Relaxed structures from a DFT study of the aqueous equilibrium [CeF(H2O)7]³⁺ ⇌ [CeF(OH)(H2O)6]²⁺ + H⁺

They can include metastable forms and fragments. Learned potentials proposed many of the starting structures.

A dissolved species (1 Ce, 1 F, 16 H and 8 O atoms, charge +3, singlet), relaxed in B3LYP-D4 in a continuum of water:
26
pbc="F F F"
Ce 0.191 0.344 -0.006
F 1.136 2.152 -0.288
O 2.62 -0.109 -0.191
O -1.371 1.776 1.254
O -0.929 -0.967 1.832
O 0.808 -0.015 -2.38
O 0.732 -2.091 -0.214
O 1.278 0.752 2.206
O -1.208 1.842 -1.511
O -1.838 -0.754 -0.96
H 3.221 0.598 0.097
H 2.956 -0.931 0.203
H -1.963 2.284 0.674
H -1.937 1.304 1.888
H -1.559 -1.658 1.566
H -0.332 -1.382 2.477
H 0.094 -0.358 -2.943
H 1.575 -0.593 -2.531
H 1.005 -2.397 -1.094
H 0.046 -2.712 0.085
H 0.665 0.995 2.92
H 1.815 0.02 2.553
H -0.689 2.546 -1.934
H -1.705 1.413 -2.227
H -1.923 -1.704 -0.773
H -2.687 -0.355 -0.705

A dissolved species (1 Ce, 1 F, 14 H and 7 O atoms, charge +3, singlet), relaxed in B3LYP-D4 in a continuum of water:
23
pbc="F F F"
Ce 0.093 -0.283 -0.324
F 0.457 -1.731 -1.724
O 0.202 2.115 0.246
O 0.302 0.934 -2.434
O 2.448 0.367 -0.468
O -0.534 -0.025 2.045
O 1.402 -1.887 0.987
O -2.148 0.545 -0.8
O -1.572 -2.059 0.116
H -2.821 0.433 -0.107
H -1.035 0.772 2.287
H -2.24 -1.878 0.799
H -0.065 0.545 -3.246
H 0.951 2.382 0.807
H 2.656 1.216 -0.893
H 2.164 -2.316 0.562
H -2.221 1.464 -1.11
H -0.593 2.5 0.652
H -0.976 -0.772 2.483
H -1.19 -2.924 0.341
H 2.971 0.331 0.351
H 1.704 -1.6 1.866
H 0.044 1.872 -2.435

A dissolved species (1 Ce, 1 F, 18 H and 9 O atoms, charge +3, singlet), relaxed in B3LYP-D4 in a continuum of water:
29
pbc="F F F"
Ce 0.004 0.31 0.203
F -0.483 2.208 0.843
O 2.113 1.598 0.692
O -1.929 1.557 -1.292
O 0.818 1.613 -1.788
O 1.727 -0.883 1.688
O -0.973 -0.929 -1.753
O 1.778 -0.938 -1.115
O -0.411 -2.142 0.739
O -2.426 0.026 0.788
O -0.423 0.247 2.685
H 2.043 2.558 0.562
H 2.91 1.323 0.208
H -1.848 2.521 -1.215
H -1.944 1.372 -2.244
H 1.775 1.58 -1.953
H 0.395 1.37 -2.628
H 2.011 -1.778 1.441
H 2.539 -0.38 1.859
H -1.934 -1.069 -1.714
H -0.586 -1.8 -1.937
H 1.695 -0.893 -2.081
H 1.866 -1.882 -0.902
H -0.508 -2.344 1.684
H -1.176 -2.552 0.304
H -2.885 0.458 0.043
H -2.759 -0.885 0.832
H -0.026 -0.526 3.117
H -1.363 0.256 2.932

A dissolved species (1 Ce, 1 F, 16 H and 8 O atoms, charge +3, singlet), relaxed in B3LYP-D4 in a continuum of water:
26
pbc="F F F"
Ce 0.145 -0.14 -0.36
F 0.947 -0.594 -2.201
O -1.15 1.778 0.584
O -2.232 -0.77 0.04
O -0.333 -2.541 -0.817
O 2.286 -1.356 0.007
O 1.226 1.916 -1.207
O -1.387 0.717 -2.153
O 1.478 1.104 1.376
O -0.026 -1.274 1.859
H 2.285 0.674 1.704
H -2.903 -0.292 -0.476
H -1.78 1.57 1.293
H 2.579 -1.529 0.916
H 1.262 2.66 -0.582
H -0.135 -0.697 2.634
H -0.92 -3.006 -0.198
H -0.963 0.887 -3.01
H 0.984 1.377 2.167
H -1.862 1.533 -1.923
H -0.67 2.573 0.869
H 0.457 -3.099 -0.915
H -2.534 -0.746 0.964
H 3.068 -1.046 -0.48
H 0.874 2.274 -2.039
H -0.695 -1.973 1.947

A dissolved species (1 Ce, 1 F, 14 H and 7 O atoms, charge +3, singlet), relaxed in B3LYP-D4 in a continuum of water:
23
pbc="F F F"
Ce 0.221 0.379 -0.079
F 1.412 2.021 -0.336
O 2.453 -0.671 -0.056
O -1.649 1.36 1.137
O -0.023 -1.533 1.451
O 0.762 -0.566 -2.264
O 1.07 0.953 2.152
O -0.987 1.752 -1.713
O -1.747 -0.951 -0.769
H 2.939 -0.499 0.769
H 2.465 -1.637 -0.173
H -2.503 1.418 0.676
H -1.837 1.027 2.031
H -0.395 -2.347 1.069
H 0.769 -1.801 1.947
H 0.042 -0.602 -2.917
H 1.209 -1.429 -2.299
H 1.265 1.888 2.332
H 0.607 0.615 2.937
H -0.473 2.285 -2.344
H -1.678 1.304 -2.231
H -1.553 -1.769 -1.258
H -2.368 -1.197 -0.062

A dissolved species (1 Ce, 1 F, 12 H and 6 O atoms, charge +3, singlet), relaxed in B3LYP-D4 in a continuum of water:
20
pbc="F F F"
Ce 0.262 -0.39 -0.17
F 1.168 -1.876 -1.213
O -0.988 1.399 0.824
O 2.175 -0.224 1.31
O -0.47 0.152 -2.419
O -2.015 -1.189 -0.384
O -0.156 -1.834 1.716
O 1.592 1.487 -0.917
H -0.647 2.302 0.692
H -1.943 1.425 0.634
H 2.959 0.297 1.064
H 2.023 -0.075 2.259
H -1.1 0.888 -2.513
H -0.793 -0.564 -2.994
H -2.625 -0.714 -0.974
H -2.519 -1.418 0.417
H 0.59 -2.264 2.169
H -0.769 -1.531 2.41
H 1.268 2.042 -1.648
H 1.987 2.086 -0.26

A dissolved species (1 Ce, 1 F, 14 H and 7 O atoms, charge +3, singlet), relaxed in B3LYP-D4 in a continuum of water:
23
pbc="F F F"
Ce 0.378 0.247 0.03
F 2.038 1.37 0.439
O -1.122 -0.602 -1.784
O -1.508 -0.922 1.064
O 1.4 -1.009 1.879
O 1.31 0.841 -2.153
O -0.995 2.126 -0.702
O 1.386 -1.815 -0.798
O -0.226 1.573 2.01
H -2.043 -0.296 -1.73
H -1.165 -1.571 -1.853
H -1.387 -1.231 1.978
H -1.913 -1.657 0.573
H 1.426 -0.535 2.728
H 1.03 -1.888 2.072
H 0.714 0.766 -2.917
H 1.789 1.681 -2.255
H -1.709 2.409 -0.106
H -1.373 2.105 -1.598
H 1.206 -2.641 -0.317
H 1.27 -2.015 -1.743
H 0.478 1.792 2.644
H -0.984 1.271 2.54

A dissolved species (1 Ce, 1 F, 14 H and 7 O atoms, charge +3, singlet), relaxed in B3LYP-D4 in a continuum of water:
23
pbc="F F F"
Ce -0.266 0.395 -0.112
F -1.341 2.105 -0.439
O 0.77 2.149 1.255
O 1.498 1.316 -1.546
O -0.807 -0.17 2.19
O -2.624 -0.251 -0.136
O -0.668 -0.274 -2.426
O 1.88 -0.458 0.811
O -0.438 -2.085 -0.125
H 1.671 1.994 1.587
H 0.734 3.075 0.963
H 2.217 1.781 -1.085
H 1.922 0.726 -2.191
H -0.071 -0.197 2.826
H -1.332 -0.975 2.343
H -3.29 0.361 0.223
H -2.862 -1.139 0.181
H -1.431 -0.859 -2.571
H 0.065 -0.643 -2.948
H 1.859 -1.351 1.193
H 2.621 -0.452 0.18
H 0.031 -2.517 -0.859
H -0.139 -2.532 0.685

A dissolved species with 12 outer waters (1 Ce, 1 F, 40 H and 20 O atoms, charge +3, singlet), relaxed in B3LYP-D4 in a continuum of water:
62
pbc="F F F"
Ce 0.545 2.086 -0.7
F 1.162 4.053 -0.947
O 3.011 1.871 -0.663
O -1.487 2.31 0.601
O 1.072 -0.029 0.34
O 1.417 1.571 -2.915
O 2.807 -0.541 -1.933
O 1.103 2.763 1.577
O -1.143 3.096 -2.252
O -0.857 0.274 -1.64
H 3.394 1.863 0.25
H 3.242 1.004 -1.073
H -2.305 2.373 0.046
H -1.664 1.578 1.24
H 0.35 -0.692 0.524
H 1.607 -0.019 1.179
H 0.758 1.55 -3.651
H 1.887 0.704 -2.871
H 3.371 -1.323 -2.148
H 2.228 -0.79 -1.189
H 0.648 2.277 2.316
H 2.064 2.659 1.772
H -1.009 2.776 -3.175
H -2.061 2.827 -2.014
H -0.383 -0.558 -1.797
H -1.709 0.03 -1.175
O -0.57 1.954 -4.709
H -0.375 2.474 -5.505
H -1.16 1.24 -5.001
O -2.506 -3.08 -0.411
H -3.15 -3.705 0.008
H -2.247 -3.487 -1.252
O -3.525 2.247 -1.194
H -4.386 2.685 -1.125
H -3.686 1.284 -1.118
O 2.211 -0.238 2.779
H 2.027 -1.198 2.885
H 1.473 0.229 3.233
O -0.649 -1.868 1.202
H -1.222 -2.444 0.645
H -0.043 -2.428 1.735
O 0.062 1.297 3.583
H -0.164 1.703 4.433
H -0.769 0.895 3.23
O 3.687 1.906 1.942
H 4.483 2.211 2.403
H 3.413 1.057 2.355
O -2.027 0.156 2.235
H -2.766 -0.096 2.809
H -1.555 -0.68 1.972
O -3.145 -0.409 -0.447
H -2.962 -0.182 0.485
H -3.05 -1.391 -0.489
O 4.446 -2.627 -2.626
H 5.066 -2.895 -1.929
H 3.983 -3.446 -2.866
O -4.29 -4.698 0.864
H -5.151 -4.747 0.417
H -4.007 -5.622 0.948
O 1.373 -2.926 2.788
H 1.147 -3.329 3.642
H 1.988 -3.553 2.374

A dissolved species with 12 outer waters (1 Ce, 1 F, 40 H and 20 O atoms, charge +3, singlet), relaxed in B3LYP-D4 in a continuum of water:
62
pbc="F F F"
Ce 0.808 0.998 0.093
F 2.05 2.654 -0.195
O 3.264 0.222 0.216
O -0.776 2.491 1.213
O -0.376 -0.25 1.917
O 1.57 0.564 -2.211
O 1.03 -1.509 -0.145
O 1.743 1.546 2.354
O -0.276 2.74 -1.476
O -1.276 0.245 -0.946
H 3.784 1.038 0.141
H 3.45 -0.118 1.133
H -1.696 2.346 0.868
H -0.813 2.409 2.194
H -1.295 -0.605 1.832
H 0.163 -0.99 2.273
H 0.849 0.69 -2.868
H 1.93 -0.349 -2.372
H 1.555 -1.794 -0.942
H 0.144 -1.935 -0.231
H 1.059 1.701 3.044
H 2.353 0.853 2.7
H 0.373 3.44 -1.645
H -0.513 2.377 -2.357
H -1.487 -0.711 -0.8
H -2.05 0.786 -0.612
O -4.974 0.285 1.357
H -5.691 -0.08 0.813
H -5.413 0.651 2.142
O -2.854 -1.413 1.832
H -3.034 -1.935 2.629
H -3.65 -0.844 1.693
O 2.036 -3.809 -4.319
H 1.34 -3.547 -4.942
H 1.746 -4.67 -3.978
O -0.771 1.035 -3.563
H -1.211 0.895 -4.414
H -1.264 0.523 -2.89
O -1.567 -2.366 -0.344
H -2.147 -2.222 0.443
H -2.004 -3.018 -0.911
O -3.117 1.854 0.048
H -3.491 2.465 -0.633
H -3.862 1.393 0.494
O 2.467 -1.958 -2.345
H 3.425 -1.971 -2.11
H 2.31 -2.629 -3.051
O 1.438 -2.31 2.453
H 1.445 -2.295 1.47
H 1.273 -3.228 2.716
O 3.428 -0.547 2.784
H 4.219 -0.736 3.311
H 2.833 -1.334 2.837
O -0.426 2.224 3.919
H -0.921 1.554 4.418
H -0.411 3.012 4.485
O -3.939 3.604 -1.884
H -3.127 4.003 -2.235
H -4.353 3.181 -2.653
O 4.945 -1.505 -1.309
H 4.442 -0.91 -0.713
H 5.314 -2.188 -0.729

A dissolved species with 12 outer waters (1 Ce, 1 F, 38 H and 19 O atoms, charge +3, singlet), relaxed in B3LYP-D4 in a continuum of water:
59
pbc="F F F"
Ce 1.894 -1.051 -0.453
F 3.759 -1.627 -1.145
O 0.567 1.014 0.052
O 2.671 0.862 -1.871
O 3.182 0.273 1.113
O -0.351 -1.613 0.514
O 2.296 -2.462 1.5
O 0.539 -1.017 -2.366
O 1.547 -3.423 -1.179
H -0.244 -1.646 -2.451
H -0.403 -1.223 1.428
H 1.085 -3.558 -2.021
H 1.923 1.239 -2.395
H 0.547 1.206 1.003
H 3.253 1.234 0.888
H 1.647 -3.199 1.572
H 0.321 -0.136 -2.772
H -0.37 0.867 -0.203
H -1.045 -1.115 0.018
H 1.042 -3.931 -0.498
H 2.861 0.178 2.045
H 2.249 -1.939 2.341
H 2.977 1.598 -1.29
O -0.61 3.933 0.655
H -0.91 3.567 -0.211
H 0.356 3.983 0.582
O -1.456 -2.707 -2.569
H -2.269 -2.151 -2.605
H -1.52 -3.197 -1.734
O 2.107 -0.581 3.423
H 1.124 -0.452 3.403
H 2.386 -0.552 4.35
O -3.627 1.008 1.493
H -2.896 1.456 1.984
H -3.904 0.275 2.064
O -1.393 2.187 2.584
H -1.067 2.822 1.89
H -1.47 2.704 3.4
O -2.066 0.282 -0.598
H -2.6 -0.124 -1.319
H -2.698 0.479 0.141
O 3.367 2.748 0.029
H 4.208 3.231 0.035
H 2.68 3.413 0.197
O -0.529 -0.38 2.933
H -1.146 -0.78 3.565
H -0.831 0.556 2.816
O 0.278 -4.268 1.047
H -0.401 -3.568 0.995
H -0.151 -5.064 1.398
O 0.372 1.505 -3.232
H -0.315 2.047 -2.768
H 0.326 1.738 -4.171
O -3.547 -0.913 -2.613
H -3.658 -0.422 -3.444
H -4.44 -1.206 -2.369
O -1.515 2.766 -1.705
H -2.262 3.208 -2.137
H -1.872 1.922 -1.338

A dissolved species with 12 outer waters (1 Ce, 1 F, 38 H and 19 O atoms, charge +3, singlet), relaxed in B3LYP-D4 in a continuum of water:
59
pbc="F F F"
Ce 0.826 -0.977 -0.801
F 1.332 -1.849 -2.617
O 0.323 0.984 0.475
O 0.173 0.59 -2.499
O 2.728 0.449 -1.066
O 0.66 -1.556 1.657
O 2.834 -2.322 -0.257
O -1.623 -0.896 -0.773
O -0.05 -3.303 -0.745
H -2.067 -1.241 0.045
H 0.232 -0.825 2.131
H -0.703 -3.405 -1.473
H -0.373 0.21 -3.247
H 0.993 1.617 0.845
H 2.513 1.395 -1.311
H 3.579 -2.235 -0.874
H -2.046 -0.008 -0.937
H -0.524 1.067 0.994
H 0.091 -2.356 1.825
H -0.522 -3.531 0.092
H 3.314 0.509 -0.265
H 3.197 -2.159 0.651
H -0.203 1.458 -2.245
O -1.121 -3.525 1.748
H -1.242 -4.235 2.396
H -1.89 -2.909 1.828
O -2.812 1.495 -0.977
H -3.66 1.569 -1.439
H -2.209 2.15 -1.394
O -2.609 2.996 3.602
H -2.673 2.614 4.492
H -1.938 3.692 3.684
O -0.759 3.176 -1.872
H -0.77 3.767 -1.101
H -0.963 3.745 -2.632
O 2.201 3.054 -1.451
H 1.264 3.139 -1.71
H 2.196 3.182 -0.478
O -2.068 1.116 1.682
H -2.25 1.804 2.368
H -2.524 1.404 0.863
O 3.344 -1.641 2.305
H 2.364 -1.653 2.377
H 3.689 -2.196 3.021
O 4.133 0.735 1.23
H 3.964 -0.096 1.736
H 5.093 0.863 1.223
O -2.876 -1.479 1.577
H -2.666 -0.542 1.822
H -3.842 -1.536 1.528
O 2.222 2.678 1.322
H 2.131 3.191 2.139
H 2.991 2.073 1.449
O -1.176 -0.629 -4.441
H -1.969 -0.177 -4.766
H -1.508 -1.435 -3.982
O -1.921 -2.747 -2.78
H -2.055 -2.072 -2.076
H -2.777 -3.185 -2.899

A dissolved species (1 Ce, 1 F, 13 H and 7 O atoms, charge +2, singlet), relaxed in B3LYP-D4 in a continuum of water:
22
pbc="F F F"
Ce -0.628 0.037 -0.098
F -2.373 -0.499 -1.123
O -1.627 -1.22 1.827
O 1.259 -0.924 1.274
O 1.147 -0.354 -1.868
O -0.823 1.838 -1.887
O -1.583 1.525 0.998
O -0.482 -2.479 -0.553
O 1.251 1.777 0.224
H -1.653 -0.759 2.681
H -1.296 -2.114 2.011
H 1.133 -0.915 2.237
H 2.155 -0.584 1.118
H 1.926 0.218 -1.764
H 1.488 -1.262 -1.912
H -0.06 1.921 -2.482
H -0.973 2.728 -1.529
H -1.121 2.208 1.512
H 0.397 -2.857 -0.391
H -0.73 -2.764 -1.448
H 0.964 2.689 0.054
H 1.63 1.788 1.118

A dissolved species (1 Ce, 1 F, 15 H and 8 O atoms, charge +2, singlet), relaxed in B3LYP-D4 in a continuum of water:
25
pbc="F F F"
Ce 0.235 0.117 -0.16
F 1.265 1.943 0.05
O -2.205 -0.502 -0.906
O -1.529 1.763 0.773
O 2.28 0.131 -1.697
O 2.141 -1.074 1.01
O -0.389 1.357 -2.275
O 0.284 -1.698 -1.214
O 0.485 0.798 2.399
O -0.977 -1.418 1.497
H -2.198 -1.014 -1.73
H -2.448 1.468 0.883
H 2.408 -1.894 0.563
H 0.328 0.094 3.048
H -1.328 1.591 -2.348
H 2.579 1.004 -2
H -0.449 -2.181 1.782
H -0.299 -2.441 -0.984
H 1.346 1.181 2.63
H 1.988 -1.317 1.937
H 0.1 2.178 -2.445
H -1.759 -1.79 1.056
H -1.201 1.913 1.678
H 2.198 -0.412 -2.497
H -2.856 0.203 -1.049

A dissolved species (1 Ce, 1 F, 11 H and 6 O atoms, charge +2, singlet), relaxed in B3LYP-D4 in a continuum of water:
19
pbc="F F F"
Ce -0.093 0.676 -0.348
F 0.413 2.051 -1.834
O -1.497 1.941 0.472
O 0.216 0.132 2.085
O 2.125 1.549 0.331
O -1.865 -1.038 0.15
O 1.379 -1.368 -0.408
O -0.733 -0.405 -2.49
H 2.577 1.097 1.063
H -1.618 -1.955 -0.053
H 2.039 -1.43 0.303
H -2.09 1.742 1.218
H 0.458 -0.788 2.28
H -0.946 0.158 -3.252
H -0.532 0.34 2.669
H -2.155 -1.045 1.077
H 0.909 -2.219 -0.408
H 2.796 1.688 -0.358
H -1.383 -1.127 -2.496

A dissolved species (1 Ce, 1 F, 15 H and 8 O atoms, charge +2, singlet), relaxed in B3LYP-D4 in a continuum of water:
25
pbc="F F F"
Ce 0.159 0.21 -0.161
F 0.726 2.237 -0.069
O -2.276 -0.082 -0.927
O -1.66 1.496 1.189
O 2.475 0.412 -1.224
O 1.921 -1.389 0.84
O -0.102 1.275 -2.473
O 0.114 -1.474 -1.414
O 0.838 0.841 2.309
O -0.987 -1.427 1.442
H -2.33 -0.521 -1.791
H -2.417 0.96 1.476
H 1.922 -2.242 0.376
H 0.816 0.133 2.973
H -0.733 0.835 -3.065
H 2.451 0.939 -2.039
H -0.56 -2.299 1.456
H -0.508 -2.213 -1.304
H 1.716 1.245 2.392
H 1.825 -1.606 1.781
H -0.368 2.209 -2.454
H -1.906 -1.594 1.177
H -1.205 1.75 2.009
H 2.875 -0.435 -1.476
H -2.786 0.739 -1.024

A dissolved species (1 Ce, 1 F, 9 H and 5 O atoms, charge +2, singlet), relaxed in B3LYP-D4 in a continuum of water:
16
pbc="F F F"
Ce 0.657 -0.119 0.403
F 2.221 0.694 1.501
O -0.626 -1.035 2.258
O 1.447 -1.995 0.127
O -0.372 2.127 0.472
O 1.449 0.418 -1.846
O -1.432 -0.514 -0.869
H 0.217 2.897 0.551
H -2.264 -0.473 -0.368
H 1.508 -0.293 -2.507
H -1.416 -0.575 2.588
H 0.986 -2.679 -0.395
H 1.056 1.182 -2.302
H -0.827 -1.985 2.281
H -1.024 2.349 -0.214
H -1.58 0.001 -1.681

A dissolved species (1 Ce, 1 F, 13 H and 7 O atoms, charge +2, singlet), relaxed in B3LYP-D4 in a continuum of water:
22
pbc="F F F"
Ce 0.251 -0.529 0.114
F 0.822 -2.334 -0.78
O 0.653 -0.933 2.111
O 0.737 1.955 0.06
O -1.572 0.723 1.434
O -1.662 0.037 -1.444
O 1.162 0.116 -2.183
O -1.631 -2.146 0.587
O 2.756 -0.322 0.272
H 0.007 -1.106 2.816
H 0.397 2.453 0.821
H 1.677 2.191 -0.012
H -1.958 1.489 0.978
H -1.288 1.051 2.302
H -2.543 0.115 -1.044
H -1.546 0.831 -1.99
H 0.93 1.01 -2.48
H 0.909 -0.475 -2.911
H -2.416 -1.723 0.974
H -1.955 -2.649 -0.178
H 3.185 0.091 -0.496
H 3.087 0.156 1.05

A dissolved species (1 Ce, 1 F, 11 H and 6 O atoms, charge +2, singlet), relaxed in B3LYP-D4 in a continuum of water:
19
pbc="F F F"
Ce 0.773 -0.045 -0.155
F 2.26 0.109 -1.612
O -0.566 1.257 1.548
O 0.451 -2.05 -1.57
O -0.515 -1.776 1.139
O 2.084 -0.289 1.415
O 1.018 2.39 -0.535
O -1.381 0.449 -1.343
H -0.343 -2.599 -1.457
H -0.273 1.138 2.467
H -1.361 -2.059 0.754
H -1.968 -0.314 -1.476
H 1.21 2.718 -1.429
H 1.868 -0.596 2.313
H -1.516 1.053 1.549
H -1.937 1.149 -0.961
H 0.59 -1.97 -2.528
H -0.713 -1.527 2.057
H 0.32 2.963 -0.176

A dissolved species (1 Ce, 1 F, 9 H and 5 O atoms, charge +2, singlet), relaxed in B3LYP-D4 in a continuum of water:
16
pbc="F F F"
Ce 0.019 0.416 0.672
F 1.073 0.791 2.424
O 1.946 -0.916 -0.119
O -1.095 -1.605 1.439
O -0.878 -0.4 -1.489
O -1.646 1.538 1.106
O 0.899 2.243 -0.691
H 1.747 -1.737 -0.602
H 2.621 -1.148 0.543
H -2.053 -1.704 1.304
H -0.698 -2.471 1.244
H -0.357 -0.197 -2.285
H -1.086 -1.349 -1.54
H -2.373 1.642 0.464
H 1.6 2.046 -1.335
H 0.282 2.85 -1.133

A dissolved species (1 Ce, 1 F, 13 H and 7 O atoms, charge +2, singlet), relaxed in B3LYP-D4 in a continuum of water:
22
pbc="F F F"
Ce -0.155 -0.164 -0.578
F -0.775 -1.948 -1.484
O 1.292 -2.024 0.476
O -0.828 2.043 0.508
O 1.899 -0.678 -1.948
O -0.328 1.151 -2.174
O -0.988 -0.747 1.729
O -2.679 -0.067 -0.665
O 1.803 0.934 0.572
H -0.318 -0.86 2.422
H 0.822 -2.859 0.635
H -1.193 1.99 1.406
H -0.004 2.068 -2.196
H -3.135 -0.837 -0.286
H 2.36 0.091 -2.322
H 1.609 1.427 1.386
H -1.691 -0.203 2.12
H -1.473 2.555 -0.006
H 1.693 -1.789 1.329
H 2.572 -1.183 -1.462
H -3.066 0.708 -0.226
H 2.583 0.39 0.766

A dissolved species with 12 outer waters (1 Ce, 1 F, 37 H and 19 O atoms, charge +2, singlet), relaxed in B3LYP-D4 in a continuum of water:
58
pbc="F F F"
Ce -0.751 1.394 -1.293
F -1.851 2.153 -2.932
O -2.073 0.101 0.411
O 0.82 -0.6 -0.652
O 0.755 0.796 -3.284
O 0.665 3.327 -1.826
O -1.908 2.805 -0.257
O -1.74 -0.651 -2.383
O 0.701 1.891 0.776
H -2.223 0.648 1.209
H -1.657 -0.73 0.727
H 0.465 -1.144 0.093
H 1.709 -0.278 -0.384
H 1.667 1.136 -3.11
H 0.84 -0.164 -3.404
H 1.604 3.09 -2.004
H 0.642 4.094 -1.192
H -1.987 2.751 0.715
H -1.057 -1.28 -2.692
H -2.411 -1.209 -1.909
H 0.518 2.757 1.207
H 0.525 1.229 1.49
O 3.092 0.862 -0.021
H 2.401 1.415 0.414
H 3.792 0.724 0.634
O 0.399 5.388 -0.132
H 1.188 5.934 0.008
H 0.19 5.004 0.749
O -0.138 4.081 2.262
H 0.368 4.274 3.066
H -0.884 3.506 2.542
O -1.137 -3.874 -1.009
H -0.503 -3.51 -1.666
H -0.707 -4.653 -0.581
O 3.014 2.058 -2.447
H 3.267 1.63 -1.593
H 3.833 2.317 -2.893
O 0.464 -4.152 2.703
H -0.025 -4.39 3.507
H 1.386 -4.058 2.99
O 0.072 0.18 2.814
H -0.14 -0.678 2.406
H 0.716 -0.008 3.514
O -3.446 -2.411 -1.206
H -3.707 -2.114 -0.321
H -2.719 -3.059 -1.053
O -1.996 1.995 2.586
H -2.705 1.994 3.248
H -1.316 1.362 2.91
O 0.484 -2.343 -2.693
H 0.848 -1.788 -1.962
H 1.236 -2.652 -3.219
O -0.58 -2.173 1.07
H -0.206 -2.796 1.734
H -0.85 -2.761 0.319
O -0.005 -5.858 0.509
H 0.835 -6.232 0.2
H 0.228 -5.329 1.304

A dissolved species with 12 outer waters (1 Ce, 1 F, 37 H and 19 O atoms, charge +2, singlet), relaxed in B3LYP-D4 in a continuum of water:
58
pbc="F F F"
Ce -1.177 -0.74 0.119
F -2.855 -1.468 -0.934
O -2.17 -1.989 1.972
O 0.751 -1.446 1.687
O 0.769 -1.19 -1.414
O -1.481 0.76 -1.816
O -2.235 0.79 1.118
O -0.922 -3.292 -0.3
O 0.497 1.185 0.524
H -2.268 -1.414 2.772
H -1.83 -2.875 2.273
H 0.616 -1.115 2.619
H 1.544 -0.983 1.373
H 1.379 -0.42 -1.52
H 1.343 -1.99 -1.266
H -1.277 0.271 -2.648
H -1.155 1.69 -1.944
H -2.047 1.738 0.94
H -0.19 -3.747 0.154
H -0.802 -3.487 -1.243
H 1.202 1.226 -0.169
H -0.001 2.039 0.476
O 1.908 3.203 -3.121
H 2.474 3.97 -2.938
H 1.996 3.048 -4.076
O -1.266 -4.421 2.721
H -1.154 -4.508 3.68
H -0.356 -4.445 2.352
O 1.614 1.816 3.001
H 1.297 1.58 2.097
H 2.581 1.775 2.95
O -0.685 -0.995 -3.775
H -0.135 -0.681 -4.509
H -0.051 -1.221 -3.057
O -2.294 0.018 3.814
H -1.34 -0.04 4.048
H -2.3 0.497 2.956
O -0.721 3.316 -2.215
H 0.2 3.36 -2.558
H -1.292 3.785 -2.869
O 1.239 -4.091 1.446
H 1.922 -4.512 1.989
H 1.21 -3.137 1.705
O 2.308 -3.371 -1.065
H 2.065 -3.72 -0.179
H 3.252 -3.158 -1.006
O 2.319 1.052 -1.477
H 2.236 1.806 -2.11
H 3.261 0.981 -1.258
O -2.41 4.604 -3.952
H -2.606 4.092 -4.753
H -2.073 5.452 -4.283
O 0.446 -0.338 4.114
H 0.944 0.485 3.864
H 0.899 -0.711 4.885
O -1.17 3.32 0.431
H -1.039 3.511 -0.532
H -0.969 4.136 0.912

A dissolved species with 12 outer waters (1 Ce, 1 F, 39 H and 20 O atoms, charge +2, singlet), relaxed in B3LYP-D4 in a continuum of water:
61
pbc="F F F"
Ce 2.113 -0.661 -0.18
F 4.119 -0.446 -0.828
O -0.3 -1.227 -0.791
O 0.364 0.659 1.356
O 1.776 -0.305 -2.67
O 1.475 -2.062 1.803
O 2.231 1.798 -0.67
O 2.327 -2.618 -0.831
O 3.398 0.192 1.8
O -0.764 -3.287 0.874
H -0.601 -1.917 -0.142
H -0.024 1.472 0.949
H 0.62 -2.53 1.652
H 3.341 1.177 1.813
H 1.433 2.056 -1.191
H 1.164 0.469 -2.761
H -1.731 -3.356 1.075
H 1.662 -3.34 -0.916
H 3.032 -0.096 2.669
H 1.456 -1.629 2.683
H 2.275 2.339 0.151
H -0.542 -3.94 0.177
H -0.387 0.061 1.491
H 1.289 -1.066 -3.046
H -0.948 -0.483 -0.768
O -0.595 3.779 -4.207
H -1.465 3.612 -4.604
H -0.679 4.657 -3.803
O 2.046 -0.61 4.076
H 1.651 0.273 4.254
H 2.45 -0.91 4.904
O 2.767 2.889 1.804
H 2.164 2.799 2.576
H 3.364 3.626 2.003
O -0.844 2.957 0.468
H -1.137 3.534 1.191
H -0.364 3.532 -0.149
O 0.34 -4.54 -1.337
H 0.583 -5.431 -1.631
H 0.114 -4.033 -2.15
O -3.193 -0.342 1.456
H -2.783 0.046 0.649
H -2.638 -0.039 2.19
O -4.202 1.316 -2.46
H -5.043 1.026 -2.071
H -4.146 0.835 -3.301
O -3.419 -3.073 1.372
H -3.737 -3.375 2.236
H -3.38 -2.086 1.437
O 0.15 1.835 -2.42
H -0.143 2.534 -3.053
H -0.659 1.486 -1.995
O -2.067 0.865 -0.824
H -2.846 1.028 -1.411
H -1.857 1.707 -0.366
O 1.011 1.909 3.719
H 0.261 2.346 4.151
H 0.64 1.457 2.924
O -0.04 -2.488 -3.171
H -0.313 -2.005 -2.352
H -0.769 -2.378 -3.8

A dissolved species with 12 outer waters (1 Ce, 1 F, 39 H and 20 O atoms, charge +2, singlet), relaxed in B3LYP-D4 in a continuum of water:
61
pbc="F F F"
Ce 0.857 -0.705 -0.756
F 2.097 0.994 -0.616
O -1.608 -1.372 -1.654
O -0.885 1.037 0.096
O 2.881 -0.826 -2.434
O 2.824 -1.856 0.367
O 0.279 0.659 -2.663
O 0.922 -2.593 -1.789
O 1.112 0.021 1.683
O -0.34 -2.24 0.889
H -1.625 -1.235 -2.627
H -1.839 0.83 -0.059
H 3.188 -2.547 -0.207
H 0.833 -0.384 2.531
H -0.285 0.309 -3.39
H 3.184 0.077 -2.614
H 0.322 -2.659 1.492
H 0.267 -3.28 -1.575
H 1.366 0.963 1.869
H 2.523 -2.32 1.186
H 0.434 1.635 -2.78
H -0.792 -2.978 0.411
H -0.758 0.938 1.055
H 2.567 -1.175 -3.293
H -2.352 -0.856 -1.274
O -1.027 5.313 1.566
H -1.995 5.287 1.596
H -0.733 4.903 2.411
O -1.577 -3.937 -0.825
H -1.851 -3.083 -1.239
H -2.39 -4.425 -0.627
O -1.123 -0.916 -4.357
H -0.321 -1.438 -4.602
H -1.621 -0.756 -5.172
O 0.754 3.293 -2.816
H 0.532 3.551 -1.885
H 0.131 3.782 -3.374
O -3.375 0.016 -0.094
H -4.244 0.443 -0.104
H -3.255 -0.398 0.799
O 1.708 2.645 2.05
H 1.317 3.003 1.222
H 1.176 3.07 2.757
O 1.299 -2.184 -4.406
H 1.572 -2.96 -4.918
H 1.124 -2.508 -3.482
O -2.514 -1.132 2.22
H -1.696 -1.504 1.814
H -2.203 -0.41 2.787
O 0.028 4.049 3.841
H -0.6 3.543 4.383
H 0.46 4.656 4.464
O 1.665 -3.068 2.543
H 1.788 -3.968 2.881
H 1.355 -2.515 3.296
O 0.212 3.57 -0.17
H -0.303 4.229 0.355
H -0.296 2.73 -0.112
O 0.475 -1.181 4.12
H -0.461 -1.363 4.3
H 0.82 -0.774 4.931
